Relaxed structures from a DFT study of the Σ3 (552)/(112)[1-10] asymmetric tilt grain boundary in bcc Ta

They can include metastable forms and reference structures, such as a clean host or a free molecule. Learned potentials proposed many of the starting structures, and made any amorphous part.

One form of the boundary (Ta122), relaxed in r2SCAN:
122
Lattice="9.3474 0 0 0 8.5862 -0.0026 0 -4.1332 27.8215" pbc="T T T"
Ta 7.011 0 0.03
Ta 4.676 6.987 0.431
Ta 9.345 6.987 0.431
Ta 2.337 5.401 0.87
Ta 7.011 5.389 1.033
Ta 0.021 3.829 1.33
Ta 4.653 3.829 1.33
Ta 2.337 2.229 1.747
Ta 7.011 2.26 1.774
Ta 4.697 0.59 2.259
Ta 9.324 0.59 2.259
Ta 2.337 7.659 2.644
Ta 7.011 7.611 2.715
Ta 4.698 6.063 3.153
Ta 9.323 6.063 3.153
Ta 2.337 4.484 3.551
Ta 0.091 2.847 3.89
Ta 4.583 2.847 3.89
Ta 7.011 4.272 4.125
Ta 7.011 1.192 4.363
Ta 2.337 1.336 4.443
Ta 2.337 6.711 5.149
Ta 0.061 -0.223 5.262
Ta 4.613 -0.223 5.262
Ta 7.011 6.784 5.406
Ta 0.106 5.124 5.811
Ta 4.567 5.124 5.811
Ta 5.475 2.464 6.404
Ta 8.546 2.464 6.404
Ta 2.337 3.172 6.705
Ta 2.337 0.282 7.096
Ta 7.011 0.269 7.185
Ta 7.011 4.697 7.216
Ta 2.337 5.944 7.624
Ta 5.206 6.858 8.16
Ta 8.815 6.858 8.16
Ta 0.135 1.074 8.577
Ta 4.538 1.074 8.577
Ta 0.099 4.071 8.586
Ta 4.575 4.071 8.586
Ta 7.011 2.402 9.243
Ta 2.337 -0.652 9.815
Ta 2.337 2.199 9.871
Ta 7.011 -0.499 9.99
Ta 2.337 4.972 10.041
Ta 7.011 5.168 9.954
Ta 0.038 0.302 11.243
Ta 4.636 0.302 11.243
Ta 4.723 3.145 11.225
Ta 9.298 3.145 11.225
Ta 0.01 6.049 11.18
Ta 4.664 6.049 11.18
Ta 7.011 1.297 12.486
Ta 2.337 -1.619 12.571
Ta 7.011 -1.607 12.57
Ta 2.337 1.253 12.571
Ta 2.337 4.079 12.624
Ta 7.011 4.162 12.598
Ta 4.675 -0.645 13.917
Ta 9.346 -0.645 13.917
Ta 0 2.222 13.91
Ta 4.674 2.222 13.91
Ta 0.001 5.09 13.903
Ta 4.672 5.09 13.903
Ta 2.337 0.283 15.222
Ta 7.011 0.365 15.196
Ta 7.011 3.192 15.249
Ta 2.337 6.051 15.25
Ta 7.011 6.063 15.249
Ta 2.337 3.148 15.334
Ta 4.683 -1.604 16.64
Ta 9.338 -1.604 16.64
Ta 0.049 1.3 16.595
Ta 4.624 1.3 16.595
Ta 4.712 4.143 16.577
Ta 9.31 4.143 16.577
Ta 7.011 -0.528 17.779
Ta 2.337 4.944 17.831
Ta 2.337 -0.724 17.867
Ta 7.011 2.245 17.949
Ta 7.011 5.096 18.005
Ta 2.337 2.043 18.577
Ta 4.772 0.374 19.234
Ta 9.249 0.374 19.234
Ta 4.809 3.37 19.243
Ta 9.212 3.37 19.243
Ta 0.532 -2.413 19.66
Ta 4.141 -2.413 19.66
Ta 7.011 -1.5 20.196
Ta 2.337 -0.252 20.604
Ta 2.337 4.175 20.636
Ta 7.011 4.163 20.724
Ta 7.011 1.273 21.115
Ta 0.801 1.98 21.416
Ta 3.873 1.98 21.416
Ta 4.78 -0.68 22.009
Ta 9.241 -0.68 22.009
Ta 2.337 -2.339 22.415
Ta 4.734 4.667 22.558
Ta 9.287 4.667 22.558
Ta 7.011 -2.266 22.671
Ta 7.011 3.109 23.377
Ta 2.337 3.252 23.458
Ta 2.337 0.172 23.695
Ta 4.765 1.598 23.93
Ta 9.257 1.598 23.93
Ta 7.011 -0.039 24.269
Ta 0.025 -1.619 24.668
Ta 4.649 -1.619 24.668
Ta 2.337 -3.166 25.105
Ta 7.011 -3.214 25.176
Ta 0.024 3.854 25.561
Ta 4.65 3.854 25.561
Ta 2.337 2.184 26.046
Ta 7.011 2.215 26.073
Ta 4.695 0.616 26.49
Ta 9.326 0.616 26.49
Ta 2.337 -0.944 26.787
Ta 7.011 -0.956 26.951
Ta 0.003 -2.543 27.389
Ta 4.671 -2.543 27.389
Ta 2.337 4.444 27.79

One form of the boundary (Ta116), relaxed in r2SCAN:
116
Lattice="9.3474 0 -0.0009 4.6737 8.5862 -0.002 -2.3505 -2.2837 26.4528" pbc="T T T"
Ta 2.337 4.293 0
Ta 7.011 4.293 0
Ta 4.641 2.7 0.435
Ta 9.38 2.7 0.434
Ta 7.011 1.115 0.852
Ta 2.336 1.1 1.058
Ta 4.661 8.121 1.326
Ta 9.359 8.122 1.326
Ta 11.684 6.54 1.742
Ta 7.01 6.531 1.772
Ta 4.664 4.883 2.26
Ta 9.357 4.884 2.259
Ta 7.011 3.344 2.603
Ta 2.336 3.363 2.775
Ta 4.616 1.775 3.16
Ta 9.405 1.775 3.16
Ta 7.011 0.183 3.56
Ta 4.584 7.152 3.89
Ta 9.437 7.154 3.888
Ta 2.336 -0.014 4.127
Ta 7.01 5.526 4.339
Ta 11.684 5.599 4.466
Ta 7.011 2.417 5.112
Ta 4.643 4.058 5.249
Ta 9.378 4.059 5.246
Ta 2.335 2.48 5.497
Ta 4.738 0.831 5.804
Ta 9.283 0.826 5.805
Ta 5.471 6.693 6.395
Ta 8.554 6.696 6.391
Ta 11.683 7.581 6.577
Ta 7.011 4.403 7.133
Ta 2.335 0.317 7.233
Ta 2.338 4.74 7.176
Ta 7.015 1.605 7.605
Ta 4.101 2.534 8.114
Ta 9.916 2.536 8.116
Ta -0.09 -0.262 8.581
Ta 4.758 -0.254 8.578
Ta 4.646 5.313 8.59
Ta 9.378 5.326 8.581
Ta 7.008 6.596 9.388
Ta 7.002 3.608 9.816
Ta 11.683 6.504 9.845
Ta 2.332 0.825 9.94
Ta 7.001 0.668 10.023
Ta 2.337 3.695 9.979
Ta 4.668 1.72 11.202
Ta 9.334 1.731 11.173
Ta 4.675 4.565 11.239
Ta 9.331 4.579 11.2
Ta 4.705 7.414 11.221
Ta 9.302 7.415 11.216
Ta 6.986 2.673 12.54
Ta 7.01 5.544 12.462
Ta 2.342 -0.197 12.565
Ta 6.988 -0.211 12.596
Ta 2.339 2.619 12.603
Ta 11.672 5.522 12.566
Ta 9.329 3.678 13.849
Ta -0.004 0.776 13.886
Ta 4.682 3.624 13.912
Ta 4.68 6.509 13.856
Ta 9.326 6.494 13.887
Ta 4.658 0.754 13.99
Ta 2.367 -1.117 15.236
Ta 6.963 -1.116 15.231
Ta 6.993 1.732 15.213
Ta 2.337 1.719 15.252
Ta 2.334 4.567 15.279
Ta 7.001 4.578 15.25
Ta 4.667 5.629 16.429
Ta 9.331 2.603 16.474
Ta 9.336 5.472 16.512
Ta -0.015 -0.207 16.607
Ta 4.666 2.689 16.636
Ta 4.661 -0.299 17.064
Ta 2.291 0.971 17.871
Ta 7.023 0.984 17.862
Ta 6.91 6.551 17.874
Ta 11.759 6.56 17.871
Ta 1.752 3.761 18.336
Ta 7.567 3.764 18.338
Ta 4.653 4.693 18.847
Ta 9.334 5.981 19.219
Ta 9.33 1.557 19.276
Ta 4.657 1.894 19.319
Ta -0.014 -1.284 19.876
Ta 3.115 -0.399 20.061
Ta 6.197 -0.395 20.057
Ta 2.385 5.472 20.647
Ta 6.931 5.466 20.648
Ta 9.333 3.818 20.955
Ta 2.29 2.238 21.206
Ta 7.025 2.239 21.203
Ta 4.657 3.88 21.341
Ta -0.015 0.699 21.986
Ta 4.658 0.772 22.113
Ta 9.332 6.312 22.325
Ta 2.232 -0.857 22.565
Ta 7.084 -0.855 22.562
Ta 4.657 6.115 22.892
Ta 2.263 4.523 23.292
Ta 7.052 4.522 23.292
Ta 9.332 2.935 23.677
Ta 4.657 2.954 23.849
Ta 2.311 1.414 24.193
Ta 7.005 1.415 24.192
Ta -0.016 -0.243 24.71
Ta 4.658 -0.234 24.68
Ta 2.309 -1.824 25.126
Ta 7.007 -1.824 25.126
Ta 9.332 5.198 25.394
Ta 4.657 5.183 25.6
Ta 2.288 3.598 26.018
Ta 7.027 3.598 26.018

One form of the boundary (Ta114), relaxed in r2SCAN:
114
Lattice="9.3474 0 0 4.6737 8.5862 0.0028 0 -0.69 25.9924" pbc="T T T"
Ta 0 0 0
Ta 4.674 0 0
Ta 6.989 7.024 0.438
Ta 11.706 7.024 0.438
Ta 4.674 5.429 0.859
Ta 9.347 5.437 0.899
Ta 2.34 3.777 1.356
Ta 7.007 3.777 1.356
Ta 4.674 2.229 1.739
Ta 9.347 2.247 1.842
Ta 2.273 0.668 2.272
Ta 7.075 0.668 2.272
Ta 9.347 7.662 2.68
Ta 7.094 6.039 2.993
Ta 11.601 6.039 2.993
Ta 4.674 7.462 3.175
Ta 4.674 4.412 3.446
Ta 9.347 4.494 3.574
Ta 4.674 1.308 4.234
Ta 2.307 2.952 4.335
Ta 7.041 2.952 4.335
Ta 9.347 1.367 4.57
Ta 7.074 8.302 4.903
Ta 11.621 8.302 4.903
Ta 3.13 5.579 5.493
Ta 6.217 5.579 5.493
Ta 9.347 6.471 5.689
Ta 4.674 3.292 6.238
Ta 9.347 3.63 6.264
Ta 4.674 7.79 6.316
Ta 4.674 0.49 6.718
Ta 1.756 1.424 7.193
Ta 7.592 1.424 7.193
Ta 7.042 4.207 7.69
Ta 11.653 4.207 7.69
Ta 7.093 7.222 7.678
Ta 11.602 7.222 7.678
Ta 4.674 5.488 8.48
Ta 4.674 2.496 8.921
Ta 9.347 5.39 8.946
Ta 4.674 8.302 9.026
Ta 9.347 2.59 9.07
Ta 9.347 8.133 9.126
Ta 2.339 0.625 10.266
Ta 7.008 0.625 10.266
Ta 2.34 3.473 10.326
Ta 7.008 3.473 10.326
Ta 6.973 6.301 10.32
Ta 11.722 6.301 10.32
Ta 4.674 1.574 11.627
Ta 4.674 4.452 11.552
Ta 4.674 7.287 11.641
Ta 9.347 1.512 11.684
Ta 9.347 4.412 11.684
Ta 9.347 7.261 11.714
Ta 2.324 -0.341 12.994
Ta 7.024 -0.341 12.996
Ta 2.337 2.524 12.977
Ta 7.01 2.524 12.977
Ta 7.011 5.381 13.015
Ta 11.684 5.381 13.015
Ta 4.674 0.643 14.278
Ta 4.674 3.492 14.309
Ta 4.674 6.393 14.308
Ta 9.347 0.618 14.352
Ta 9.347 3.453 14.441
Ta 9.347 6.331 14.366
Ta 2.299 1.604 15.672
Ta 7.048 1.604 15.672
Ta 7.014 4.432 15.667
Ta 11.681 4.432 15.667
Ta 7.013 7.28 15.727
Ta 11.682 7.28 15.727
Ta 4.674 -0.228 16.866
Ta 4.674 5.315 16.922
Ta 9.347 -0.398 16.967
Ta 4.674 2.514 17.047
Ta 9.347 5.409 17.071
Ta 9.347 2.417 17.512
Ta 2.419 0.683 18.315
Ta 6.928 0.683 18.315
Ta 2.368 3.698 18.303
Ta 6.979 3.698 18.303
Ta 6.43 6.481 18.8
Ta 12.265 6.481 18.8
Ta 9.347 7.415 19.274
Ta 9.347 0.115 19.677
Ta 4.674 4.274 19.729
Ta 9.347 4.613 19.755
Ta 4.674 1.433 20.303
Ta 7.804 2.325 20.499
Ta 10.891 2.325 20.499
Ta 2.4 -0.397 21.09
Ta 6.948 -0.397 21.09
Ta 4.674 6.538 21.423
Ta 6.98 4.953 21.657
Ta 11.714 4.953 21.657
Ta 9.347 6.596 21.759
Ta 4.674 3.411 22.419
Ta 9.347 3.493 22.546
Ta 9.347 0.442 22.817
Ta 2.42 1.866 22.999
Ta 6.927 1.866 22.999
Ta 4.674 0.243 23.313
Ta 6.947 7.237 23.72
Ta 11.748 7.237 23.72
Ta 4.674 5.657 24.15
Ta 9.347 5.676 24.254
Ta 7.014 4.128 24.637
Ta 11.681 4.128 24.637
Ta 4.674 2.468 25.093
Ta 9.347 2.475 25.134
Ta 2.315 0.881 25.555
Ta 7.033 0.881 25.555

One form of the boundary (Ta60), relaxed in r2SCAN:
60
Lattice="4.6737 0 0 0 8.5862 -0.0067 0 -0.2506 27.2679" pbc="T T T"
Ta 2.337 0 0
Ta 0 6.99 0.472
Ta 2.337 5.411 0.879
Ta 0 3.823 1.357
Ta 2.337 2.22 1.832
Ta 0 0.653 2.217
Ta 2.337 7.63 2.7
Ta 0 6.029 3.174
Ta 2.337 4.487 3.545
Ta 0 2.844 4.073
Ta 2.337 1.229 4.541
Ta 0 8.301 4.805
Ta 2.337 6.687 5.446
Ta 0 5.058 5.947
Ta 2.337 3.571 6.039
Ta 0 1.997 6.808
Ta 0 7.555 7.265
Ta 2.337 0.304 8.013
Ta 2.337 5.952 8.192
Ta 2.337 3.053 8.479
Ta 0 1.256 9.525
Ta 0 4.18 9.489
Ta 0 6.986 9.757
Ta 2.337 5.091 10.916
Ta 2.337 7.976 10.915
Ta 2.337 2.217 10.975
Ta 0 3.211 12.242
Ta 0 0.333 12.281
Ta 0 6.036 12.336
Ta 2.337 1.287 13.646
Ta 2.337 4.157 13.634
Ta 2.337 7.028 13.621
Ta 0 2.278 14.932
Ta 0 5.103 15.026
Ta 0 7.981 14.987
Ta 2.337 6.097 16.293
Ta 2.337 0.338 16.353
Ta 2.337 3.224 16.352
Ta 0 1.328 17.511
Ta 0 7.058 17.742
Ta 0 4.134 17.779
Ta 2.337 5.262 18.789
Ta 2.337 2.362 19.076
Ta 2.337 8.01 19.255
Ta 0 0.759 20.003
Ta 0 6.317 20.46
Ta 2.337 4.743 21.229
Ta 0 3.256 21.321
Ta 2.337 1.627 21.821
Ta 0 0.013 22.463
Ta 2.337 7.085 22.727
Ta 0 5.47 23.195
Ta 2.337 3.828 23.723
Ta 0 2.285 24.094
Ta 2.337 0.685 24.567
Ta 0 7.661 25.051
Ta 2.337 6.094 25.436
Ta 0 4.491 25.91
Ta 2.337 2.903 26.389
Ta 0 1.324 26.796
